Relaxed point defects in TbRhAl2 (Cmcm)

Each is one defect in a periodic cell, named by the atoms that it adds and removes. Nearby atoms may have rearranged, and its site needn't be the most stable one. Unless it was free, the lattice is the bulk crystal's, which may come from another functional.

One interstitial H atom (Al8HRh4Tb4), relaxed in r2SCAN with the lattice free:
17
Lattice="-2.0884 -5.1024 0.0055 4.1989 -0.017 7.0883 -12.597 0.0357 -7.0882" pbc="T T T"
Al -10.501 -1.567 -3.988
Al -8.394 -3.501 -3.153
Rh -6.283 -2.961 -1.778
Rh -10.501 -2.898 -1.754
Tb -8.337 -0.636 -1.78
Tb -4.257 -0.632 -1.779
Al -8.4 -3.491 -0.396
Al -4.189 -3.5 -0.389
Al -6.295 -1.621 0.373
Al -2.106 -1.598 0.423
Tb -6.294 -4.453 1.768
Tb -2.102 -4.465 1.754
Rh -4.206 -2.158 1.786
Rh 0.008 -2.165 1.769
Al -2.096 -1.634 3.154
Al 0.004 -3.519 3.922
H 2.102 -1.261 4.967

One Tb vacancy (Al24Rh12Tb11), relaxed in r2SCAN:
47
Lattice="0 10.0374 0 6.2999 -5.0187 -7.1314 -6.2999 5.0187 -7.1314" pbc="T T T"
Al 0 3.163 -13.824
Rh 0 7.972 -12.48
Al 2.103 -1.534 -11.098
Al 0 3.163 -11.136
Al -2.103 8.504 -11.098
Al 2.086 1.527 -10.313
Al 0 6.672 -10.296
Al -2.086 11.564 -10.313
Tb 4.226 -0.653 -8.904
Rh 4.206 2.146 -8.913
Tb -2.074 4.366 -8.925
Tb 2.074 4.366 -8.925
Rh -2.094 7.165 -8.915
Rh 2.094 7.165 -8.915
Tb -4.226 9.385 -8.904
Tb 0 9.436 -8.925
Rh -4.206 12.184 -8.913
Rh 0 2.123 -8.84
Al 2.138 1.547 -7.504
Al -4.214 6.546 -7.516
Al 4.214 6.546 -7.516
Al 0 6.596 -7.517
Al -2.138 11.585 -7.504
Al 2.086 -1.531 -6.744
Al -4.197 3.485 -6.731
Al 0 3.502 -6.708
Al 4.197 3.485 -6.731
Al -2.086 8.507 -6.744
Rh 4.155 -2.131 -5.349
Tb 4.296 0.62 -5.349
Tb 0 0.682 -5.349
Rh -2.112 2.898 -5.349
Rh 2.112 2.898 -5.349
Tb -2.128 5.689 -5.349
Tb 2.128 5.689 -5.349
Rh -4.155 7.906 -5.349
Rh 0 7.93 -5.349
Tb -4.296 10.657 -5.349
Al 2.086 -1.531 -3.953
Al 0 3.502 -3.989
Al -2.086 8.507 -3.953
Al 2.138 1.547 -3.193
Al 0 6.596 -3.18
Al -2.138 11.585 -3.193
Rh 0 2.123 -1.857
Tb 0 9.436 -1.772
Al 0 6.672 -0.401

One Rh vacancy (Al24Rh11Tb12), relaxed in r2SCAN:
47
Lattice="0 10.0374 0 6.2999 -5.0187 -7.1314 -6.2999 5.0187 -7.1314" pbc="T T T"
Al 0 3.321 -13.83
Tb 0 0.42 -12.48
Al 0 3.321 -11.129
Al 2.151 -1.501 -11.049
Al -2.151 8.537 -11.049
Al 2.097 1.516 -10.315
Al 0 6.703 -10.308
Al -2.097 11.553 -10.315
Tb -2.041 4.382 -8.961
Tb 2.041 4.382 -8.961
Tb 4.259 -0.636 -8.868
Rh 4.2 2.135 -8.896
Rh 0 2.151 -8.903
Rh -2.1 7.154 -8.932
Rh 2.1 7.154 -8.932
Tb -4.259 9.401 -8.868
Rh -4.2 12.172 -8.896
Tb 0 9.418 -8.848
Al 2.101 1.575 -7.529
Al -4.203 6.534 -7.513
Al 4.203 6.534 -7.513
Al 0 6.59 -7.521
Al -2.101 11.612 -7.529
Al -4.149 3.518 -6.779
Al 4.149 3.518 -6.779
Al 2.121 -1.566 -6.735
Al 0 3.462 -6.722
Al -2.121 8.471 -6.735
Rh 4.198 -2.151 -5.349
Tb 4.239 0.641 -5.349
Tb 0 0.651 -5.349
Rh -2.125 2.875 -5.349
Rh 2.125 2.875 -5.349
Tb -2.087 5.658 -5.349
Tb 2.087 5.658 -5.349
Rh -4.198 7.886 -5.349
Rh 0 7.924 -5.349
Tb -4.239 10.679 -5.349
Al 2.121 -1.566 -3.962
Al 0 3.462 -3.975
Al -2.121 8.471 -3.962
Al 2.101 1.575 -3.168
Al 0 6.59 -3.176
Al -2.101 11.612 -3.168
Rh 0 2.151 -1.794
Tb 0 9.418 -1.849
Al 0 6.703 -0.389

One Al vacancy (Al23Rh12Tb12), relaxed in r2SCAN:
47
Lattice="0 10.0374 0 6.2999 -5.0187 -7.1314 -6.2999 5.0187 -7.1314" pbc="T T T"
Tb 0 0.751 -12.57
Rh 0 7.944 -12.464
Al 2.107 -1.516 -11.101
Al 0 3.468 -11.092
Al -2.107 8.522 -11.101
Al 2.096 1.559 -10.303
Al 0 6.581 -10.317
Al -2.096 11.596 -10.303
Tb 4.275 -0.656 -8.863
Rh 0 2.144 -8.889
Rh 4.193 2.126 -8.919
Tb -2.083 4.376 -8.909
Tb 2.083 4.376 -8.909
Rh -2.07 7.174 -8.942
Rh 2.07 7.174 -8.942
Tb -4.275 9.381 -8.863
Tb 0 9.411 -8.94
Rh -4.193 12.164 -8.919
Al 2.107 1.555 -7.518
Al -4.131 6.549 -7.544
Al 4.131 6.549 -7.544
Al 0 6.591 -7.522
Al -2.107 11.593 -7.518
Al 2.098 -1.559 -6.753
Al -2.098 8.478 -6.753
Al -4.193 3.496 -6.744
Al 0 3.464 -6.718
Al 4.193 3.496 -6.744
Rh 4.224 -2.135 -5.365
Tb 0 0.632 -5.376
Rh -4.224 7.902 -5.365
Tb 4.212 0.641 -5.339
Rh -2.098 2.886 -5.343
Rh 2.098 2.886 -5.343
Tb -2.092 5.668 -5.329
Tb 2.092 5.668 -5.329
Rh 0 7.909 -5.335
Tb -4.212 10.678 -5.339
Al 2.138 -1.57 -3.974
Al -2.138 8.467 -3.974
Al 0 3.423 -3.936
Al 2.115 1.6 -3.17
Al 0 6.61 -3.154
Al -2.115 11.637 -3.17
Tb 0 9.469 -1.841
Rh 0 2.136 -1.679
Al 0 6.757 -0.388
